Relaxed structures from a DFT study of HfCl4 adsorbed on bare RuAl(110)

They can include metastable forms and reference structures, such as a clean host or a free molecule. Learned potentials proposed many of the starting structures, and made any amorphous part.

A slab (Al32Cl4HfRu32), relaxed in r2SCAN+rVV10 with the first 32 atoms held:
69
Lattice="11.9071 0 0 -5.9535 8.4196 0 0 0 27" pbc="T T F"
Al 1.488 0 5
Al 4.465 0 5
Al 7.442 0 5
Al 10.419 0 5
Ru 0 2.105 5
Ru 2.977 2.105 5
Ru 5.954 2.105 5
Ru 8.93 2.105 5
Al -1.488 4.21 5
Al 1.488 4.21 5
Al 4.465 4.21 5
Al 7.442 4.21 5
Ru -2.977 6.315 5
Ru 0 6.315 5
Ru 2.977 6.315 5
Ru 5.954 6.315 5
Ru 0 0 7.105
Ru 2.977 0 7.105
Ru 5.954 0 7.105
Ru 8.93 0 7.105
Al -1.488 2.105 7.105
Al 1.488 2.105 7.105
Al 4.465 2.105 7.105
Al 7.442 2.105 7.105
Ru -2.977 4.21 7.105
Ru 0 4.21 7.105
Ru 2.977 4.21 7.105
Ru 5.954 4.21 7.105
Al -4.465 6.315 7.105
Al -1.488 6.315 7.105
Al 1.488 6.315 7.105
Al 4.465 6.315 7.105
Al 4.364 4.212 9.14
Al 7.542 4.212 9.142
Al 1.475 0.015 9.204
Al 10.431 0.017 9.205
Ru 0 2.11 9.212
Ru 2.974 2.098 9.2
Ru 5.954 2.094 9.214
Ru 8.935 2.099 9.197
Al -1.5 4.209 9.231
Al 1.502 4.207 9.232
Ru -2.966 6.326 9.19
Ru 0.001 6.309 9.198
Ru 2.965 6.328 9.184
Ru 5.953 6.324 9.214
Al -1.484 8.414 9.19
Al 1.487 8.415 9.189
Ru 5.951 4.199 11.081
Al -4.456 6.335 11.241
Al 4.447 6.336 11.226
Ru 2.984 0.003 11.268
Ru 8.919 0.005 11.275
Al -1.501 2.135 11.294
Al 1.502 2.136 11.297
Al 4.463 2.08 11.285
Al 7.449 2.091 11.274
Ru 0 4.215 11.287
Al -1.5 6.288 11.293
Al 1.507 6.28 11.291
Ru 0.009 8.373 11.292
Ru -0.001 0.03 11.355
Ru 3.039 4.215 11.442
Ru 8.875 4.221 11.446
Hf 5.978 4.341 13.47
Cl 6.042 6.944 13.657
Cl 8.451 4.432 13.907
Cl 3.512 4.514 13.904
Cl 5.95 2.069 14.288

A slab (Al32Cl4HfRu32), relaxed in r2SCAN+rVV10 with the first 32 atoms held:
69
Lattice="11.9071 0 0 -5.9535 8.4196 0 0 0 27" pbc="T T F"
Al 1.488 0 5
Al 4.465 0 5
Al 7.442 0 5
Al 10.419 0 5
Ru 0 2.105 5
Ru 2.977 2.105 5
Ru 5.954 2.105 5
Ru 8.93 2.105 5
Al -1.488 4.21 5
Al 1.488 4.21 5
Al 4.465 4.21 5
Al 7.442 4.21 5
Ru -2.977 6.315 5
Ru 0 6.315 5
Ru 2.977 6.315 5
Ru 5.954 6.315 5
Ru 0 0 7.105
Ru 2.977 0 7.105
Ru 5.954 0 7.105
Ru 8.93 0 7.105
Al -1.488 2.105 7.105
Al 1.488 2.105 7.105
Al 4.465 2.105 7.105
Al 7.442 2.105 7.105
Ru -2.977 4.21 7.105
Ru 0 4.21 7.105
Ru 2.977 4.21 7.105
Ru 5.954 4.21 7.105
Al -4.465 6.315 7.105
Al -1.488 6.315 7.105
Al 1.488 6.315 7.105
Al 4.465 6.315 7.105
Al 1.375 0 9.13
Al 4.578 0.001 9.13
Al 7.434 0.002 9.234
Ru -0.011 2.116 9.19
Ru 2.976 2.115 9.22
Ru 5.964 2.117 9.194
Ru 8.931 2.103 9.21
Al -1.498 4.199 9.201
Al 1.498 4.22 9.2
Al 4.454 4.219 9.2
Al 7.454 4.2 9.201
Ru -2.976 6.304 9.22
Ru 0.012 6.303 9.189
Ru 2.976 6.317 9.209
Ru 5.943 6.303 9.194
Al 4.473 8.418 9.233
Ru 2.977 0.001 11.042
Al 1.472 2.126 11.247
Al -1.47 6.294 11.244
Ru 8.931 0 11.294
Al 4.474 2.132 11.262
Al 7.429 2.075 11.301
Al 10.435 2.071 11.297
Ru 0.001 4.21 11.273
Ru 5.953 4.21 11.267
Ru 8.935 4.168 11.337
Ru 2.971 4.255 11.333
Al 4.479 6.346 11.301
Al 7.432 6.289 11.26
Al 1.471 6.351 11.298
Ru 5.888 0.003 11.437
Ru -5.889 8.417 11.438
Hf -2.978 8.416 13.408
Cl 3.019 2.514 13.782
Cl -3.023 5.878 13.75
Cl 0.537 0.025 13.928
Cl -0.54 8.368 13.928

A slab (Al32Cl4HfRu32), relaxed in r2SCAN+rVV10 with the first 32 atoms held:
69
Lattice="11.9071 0 0 -5.9535 8.4196 0 0 0 27" pbc="T T F"
Al 1.488 0 5
Al 4.465 0 5
Al 7.442 0 5
Al 10.419 0 5
Ru 0 2.105 5
Ru 2.977 2.105 5
Ru 5.954 2.105 5
Ru 8.93 2.105 5
Al -1.488 4.21 5
Al 1.488 4.21 5
Al 4.465 4.21 5
Al 7.442 4.21 5
Ru -2.977 6.315 5
Ru 0 6.315 5
Ru 2.977 6.315 5
Ru 5.954 6.315 5
Ru 0 0 7.105
Ru 2.977 0 7.105
Ru 5.954 0 7.105
Ru 8.93 0 7.105
Al -1.488 2.105 7.105
Al 1.488 2.105 7.105
Al 4.465 2.105 7.105
Al 7.442 2.105 7.105
Ru -2.977 4.21 7.105
Ru 0 4.21 7.105
Ru 2.977 4.21 7.105
Ru 5.954 4.21 7.105
Al -4.465 6.315 7.105
Al -1.488 6.315 7.105
Al 1.488 6.315 7.105
Al 4.465 6.315 7.105
Al 1.445 4.217 9.126
Al 7.456 0.013 9.193
Al 10.419 0.018 9.225
Ru 0.006 2.099 9.187
Ru 2.972 2.09 9.196
Ru 5.957 2.109 9.185
Ru 8.932 2.117 9.185
Al -1.477 4.219 9.197
Al 4.498 4.202 9.202
Al 7.431 4.214 9.214
Ru -2.972 6.317 9.197
Ru 0.008 6.331 9.195
Ru 2.981 6.33 9.213
Ru 5.943 6.312 9.213
Al -4.473 8.409 9.21
Al -1.486 8.414 9.185
Al 4.476 2.086 11.208
Ru 2.893 4.161 11.236
Ru 5.969 0 11.263
Ru 11.87 0.017 11.342
Al 1.468 2.034 11.296
Al 7.465 2.104 11.263
Al -1.472 2.175 11.256
Ru -2.966 4.227 11.27
Ru 0.072 4.203 11.293
Al 4.443 6.204 11.27
Al -1.448 6.291 11.301
Al 1.502 6.341 11.321
Al 7.433 6.322 11.279
Ru -2.946 8.376 11.299
Ru 8.948 0.056 11.352
Ru 5.964 4.167 11.449
Cl 4.455 7.644 13.187
Hf 3.727 3.879 13.588
Cl 6.062 4.424 13.922
Cl 3.547 1.581 14.181
Cl 2.422 5.174 15.027

A slab (Al32Cl4HfRu32), relaxed in r2SCAN+rVV10 with the first 32 atoms held:
69
Lattice="11.9071 0 0 -5.9535 8.4196 0 0 0 27" pbc="T T F"
Al 1.488 0 5
Al 4.465 0 5
Al 7.442 0 5
Al 10.419 0 5
Ru 0 2.105 5
Ru 2.977 2.105 5
Ru 5.954 2.105 5
Ru 8.93 2.105 5
Al -1.488 4.21 5
Al 1.488 4.21 5
Al 4.465 4.21 5
Al 7.442 4.21 5
Ru -2.977 6.315 5
Ru 0 6.315 5
Ru 2.977 6.315 5
Ru 5.954 6.315 5
Ru 0 0 7.105
Ru 2.977 0 7.105
Ru 5.954 0 7.105
Ru 8.93 0 7.105
Al -1.488 2.105 7.105
Al 1.488 2.105 7.105
Al 4.465 2.105 7.105
Al 7.442 2.105 7.105
Ru -2.977 4.21 7.105
Ru 0 4.21 7.105
Ru 2.977 4.21 7.105
Ru 5.954 4.21 7.105
Al -4.465 6.315 7.105
Al -1.488 6.315 7.105
Al 1.488 6.315 7.105
Al 4.465 6.315 7.105
Al 1.445 4.219 9.125
Al 7.456 0.015 9.194
Al 10.42 0.02 9.224
Ru 0.006 2.101 9.187
Ru 2.971 2.092 9.195
Ru 5.957 2.11 9.184
Ru 8.933 2.119 9.186
Al -1.477 4.221 9.196
Al 4.497 4.203 9.203
Al 7.43 4.216 9.214
Ru -2.973 6.319 9.198
Ru 0.008 6.332 9.195
Ru 2.982 6.331 9.213
Ru 5.943 6.313 9.214
Al -4.473 8.411 9.211
Al -1.487 8.415 9.185
Al 4.474 2.091 11.204
Ru 2.891 4.165 11.238
Ru 5.965 0.004 11.264
Ru 11.868 0.021 11.342
Al 1.468 2.035 11.295
Al 7.465 2.103 11.263
Al -1.471 2.179 11.256
Ru -2.968 4.229 11.271
Ru 0.074 4.207 11.292
Al 4.443 6.205 11.272
Al -1.448 6.292 11.301
Al 1.502 6.349 11.321
Al 7.433 6.325 11.281
Ru -2.945 8.379 11.301
Ru 8.952 0.059 11.35
Ru 5.964 4.168 11.45
Cl 4.454 7.642 13.189
Hf 3.725 3.876 13.589
Cl 6.062 4.409 13.925
Cl 3.523 1.577 14.177
Cl 2.426 5.178 15.025

A slab (Al32Cl4HfRu32), relaxed in rev-vdW-DF2 with the first 32 atoms held:
69
Lattice="11.9714 0 0 -5.9857 8.465 0 0 0 27.1458" pbc="T T F"
Al 1.496 0 5.027
Al 4.489 0 5.027
Al 7.482 0 5.027
Al 10.475 0 5.027
Ru 0 2.116 5.027
Ru 2.993 2.116 5.027
Ru 5.986 2.116 5.027
Ru 8.978 2.116 5.027
Al -1.496 4.233 5.027
Al 1.496 4.233 5.027
Al 4.489 4.233 5.027
Al 7.482 4.233 5.027
Ru -2.993 6.349 5.027
Ru 0 6.349 5.027
Ru 2.993 6.349 5.027
Ru 5.986 6.349 5.027
Ru 0 0 7.143
Ru 2.993 0 7.143
Ru 5.986 0 7.143
Ru 8.978 0 7.143
Al -1.496 2.116 7.143
Al 1.496 2.116 7.143
Al 4.489 2.116 7.143
Al 7.482 2.116 7.143
Ru -2.993 4.233 7.143
Ru 0 4.233 7.143
Ru 2.993 4.233 7.143
Ru 5.986 4.233 7.143
Al -4.489 6.349 7.143
Al -1.496 6.349 7.143
Al 1.496 6.349 7.143
Al 4.489 6.349 7.143
Ru 0.013 2.117 9.218
Ru 2.98 2.116 9.218
Ru 5.94 2.117 9.189
Ru 9.025 2.116 9.189
Al 1.495 4.243 9.219
Al -4.488 8.455 9.219
Al -1.503 4.243 9.266
Al 4.495 4.242 9.266
Al 7.482 4.237 9.292
Ru -2.994 6.334 9.259
Ru 5.986 6.335 9.262
Ru 0.001 6.363 9.26
Ru 2.992 6.363 9.262
Al -1.49 8.455 9.266
Al 1.497 8.461 9.292
Al 4.484 8.456 9.266
Al 7.482 2.116 11.025
Al -1.419 2.111 11.305
Al 4.412 2.122 11.305
Ru 0.046 4.254 11.317
Ru 2.94 4.259 11.314
Ru -5.933 8.439 11.314
Ru -3.038 8.444 11.317
Al 1.496 2.116 11.357
Al -1.496 6.349 11.37
Al 4.489 6.349 11.376
Al 7.488 6.255 11.37
Al 1.491 6.443 11.37
Ru 5.939 0.073 11.492
Ru 9.025 0.065 11.491
Ru 5.939 4.168 11.49
Ru 9.026 4.16 11.492
Hf 7.48 2.117 13.604
Cl 5.764 0.382 13.977
Cl 9.175 0.363 13.981
Cl 5.786 3.871 13.98
Cl 9.196 3.851 13.977

A slab (Al32Cl4HfRu32), relaxed in vdW-DF2 with the first 32 atoms held:
69
Lattice="12.2309 0 0 -6.1155 8.6486 0 0 0 27.7344" pbc="T T F"
Al 1.528 0 5.136
Al 4.586 0 5.136
Al 7.644 0 5.136
Al 10.702 0 5.136
Ru 0 2.162 5.136
Ru 3.058 2.162 5.136
Ru 6.116 2.162 5.136
Ru 9.173 2.162 5.136
Al -1.529 4.324 5.136
Al 1.529 4.324 5.136
Al 4.586 4.324 5.136
Al 7.644 4.324 5.136
Ru -3.058 6.487 5.136
Ru 0 6.487 5.136
Ru 3.058 6.487 5.136
Ru 6.116 6.487 5.136
Ru 0 0 7.298
Ru 3.058 0 7.298
Ru 6.116 0 7.298
Ru 9.173 0 7.298
Al -1.528 2.162 7.298
Al 1.529 2.162 7.298
Al 4.586 2.162 7.298
Al 7.644 2.162 7.298
Ru -3.058 4.324 7.298
Ru 0 4.324 7.298
Ru 3.058 4.324 7.298
Ru 6.116 4.324 7.298
Al -4.586 6.487 7.298
Al -1.528 6.487 7.298
Al 1.529 6.487 7.298
Al 4.586 6.487 7.298
Ru 0.015 2.163 9.412
Ru 3.043 2.162 9.412
Ru 6.081 2.163 9.397
Ru 9.208 2.162 9.397
Al 1.528 4.336 9.416
Al -4.586 8.637 9.416
Al 7.645 0 9.505
Al -1.537 4.333 9.46
Al 4.593 4.332 9.461
Al 7.644 4.325 9.505
Ru -3.059 6.469 9.453
Ru 0.002 6.504 9.453
Ru 3.056 6.504 9.456
Ru 6.117 6.47 9.456
Al -1.521 8.641 9.46
Al 4.58 8.641 9.461
Al 7.645 2.162 11.311
Al -1.449 2.158 11.529
Al 4.507 2.167 11.529
Al 1.529 2.162 11.597
Ru 0.043 4.346 11.56
Ru 3.008 4.349 11.56
Al 7.65 6.397 11.609
Al -1.529 6.487 11.602
Al 4.587 6.487 11.608
Al 1.523 6.576 11.609
Ru -6.066 8.624 11.56
Ru -3.1 8.628 11.56
Ru 9.23 0.048 11.73
Ru 6.06 0.054 11.731
Ru -3.002 4.27 11.731
Ru 6.059 4.277 11.73
Hf 7.642 2.163 13.979
Cl 5.904 0.403 14.376
Cl 9.364 0.388 14.378
Cl 5.921 3.938 14.378
Cl 9.38 3.923 14.376

A slab (Al32Cl4HfRu32), relaxed in rev-vdW-DF2 with the first 32 atoms held:
69
Lattice="11.9714 0 0 -5.9857 8.465 0 0 0 27.1458" pbc="T T F"
Al 1.496 0 5.027
Al 4.489 0 5.027
Al 7.482 0 5.027
Al 10.475 0 5.027
Ru 0 2.116 5.027
Ru 2.993 2.116 5.027
Ru 5.986 2.116 5.027
Ru 8.978 2.116 5.027
Al -1.496 4.233 5.027
Al 1.496 4.233 5.027
Al 4.489 4.233 5.027
Al 7.482 4.233 5.027
Ru -2.993 6.349 5.027
Ru 0 6.349 5.027
Ru 2.993 6.349 5.027
Ru 5.986 6.349 5.027
Ru 0 0 7.143
Ru 2.993 0 7.143
Ru 5.986 0 7.143
Ru 8.978 0 7.143
Al -1.496 2.116 7.143
Al 1.496 2.116 7.143
Al 4.489 2.116 7.143
Al 7.482 2.116 7.143
Ru -2.993 4.233 7.143
Ru 0 4.233 7.143
Ru 2.993 4.233 7.143
Ru 5.986 4.233 7.143
Al -4.489 6.349 7.143
Al -1.496 6.349 7.143
Al 1.496 6.349 7.143
Al 4.489 6.349 7.143
Al 7.498 0.013 9.24
Ru 0.007 2.111 9.236
Ru 2.989 2.101 9.245
Ru 5.987 2.122 9.238
Ru 8.979 2.129 9.235
Al -1.485 4.24 9.237
Al 1.461 4.238 9.17
Ru -2.988 6.35 9.246
Ru 0.007 6.363 9.246
Al -1.493 8.46 9.223
Al 10.475 0.019 9.264
Al 4.516 4.223 9.254
Al 7.466 4.236 9.257
Ru 5.975 6.344 9.258
Ru 2.996 6.364 9.257
Al -4.501 8.457 9.252
Al 4.493 2.097 11.294
Al -1.478 2.197 11.338
Ru 0.082 4.231 11.328
Ru 2.904 4.19 11.297
Ru -2.986 4.255 11.309
Al 4.466 6.234 11.331
Ru -2.962 8.412 11.331
Ru 0.007 8.462 11.306
Ru 11.929 0.021 11.382
Ru 9.007 0.06 11.39
Al 1.483 2.041 11.383
Al 7.504 2.109 11.353
Al -1.452 6.318 11.392
Al 1.52 6.386 11.411
Al 7.463 6.359 11.36
Ru 5.998 4.192 11.496
Cl 4.483 7.702 13.254
Hf 3.775 3.946 13.663
Cl 6.129 4.465 13.976
Cl 3.577 1.652 14.273
Cl 2.446 5.255 15.081

A slab (Al32Cl4HfRu32), relaxed in vdW-DF2 with the first 32 atoms held:
69
Lattice="12.2309 0 0 -6.1155 8.6486 0 0 0 27.7344" pbc="T T F"
Al 1.528 0 5.136
Al 4.586 0 5.136
Al 7.644 0 5.136
Al 10.702 0 5.136
Ru 0 2.162 5.136
Ru 3.058 2.162 5.136
Ru 6.116 2.162 5.136
Ru 9.173 2.162 5.136
Al -1.529 4.324 5.136
Al 1.529 4.324 5.136
Al 4.586 4.324 5.136
Al 7.644 4.324 5.136
Ru -3.058 6.487 5.136
Ru 0 6.487 5.136
Ru 3.058 6.487 5.136
Ru 6.116 6.487 5.136
Ru 0 0 7.298
Ru 3.058 0 7.298
Ru 6.116 0 7.298
Ru 9.173 0 7.298
Al -1.528 2.162 7.298
Al 1.529 2.162 7.298
Al 4.586 2.162 7.298
Al 7.644 2.162 7.298
Ru -3.058 4.324 7.298
Ru 0 4.324 7.298
Ru 3.058 4.324 7.298
Ru 6.116 4.324 7.298
Al -4.586 6.487 7.298
Al -1.528 6.487 7.298
Al 1.529 6.487 7.298
Al 4.586 6.487 7.298
Al 7.66 0.014 9.442
Ru 3.055 2.145 9.439
Ru 0.007 2.159 9.429
Ru 6.117 2.171 9.433
Ru 9.174 2.175 9.428
Al -1.517 4.332 9.432
Al 1.5 4.331 9.375
Ru -3.054 6.486 9.436
Ru 0.006 6.497 9.439
Al -4.605 8.64 9.447
Al -1.522 8.642 9.421
Al 10.705 0.022 9.461
Al 4.612 4.311 9.466
Al 7.627 4.328 9.454
Ru 3.066 6.5 9.466
Ru 6.1 6.478 9.464
Al 4.591 2.145 11.527
Ru 12.195 0.042 11.62
Ru 9.202 0.075 11.625
Al 1.506 2.089 11.616
Al 7.674 2.146 11.585
Al -1.511 2.257 11.573
Ru 0.079 4.331 11.574
Ru 2.977 4.263 11.6
Ru -3.052 4.353 11.554
Al 4.565 6.338 11.587
Al -1.488 6.46 11.634
Al 1.549 6.523 11.636
Al 7.627 6.499 11.59
Ru -3.033 8.6 11.566
Ru 0.001 8.645 11.559
Ru 6.146 4.271 11.741
Cl 4.587 7.771 13.588
Hf 3.811 4.018 14.063
Cl 6.206 4.489 14.393
Cl 3.504 1.766 14.835
Cl 2.453 5.408 15.432
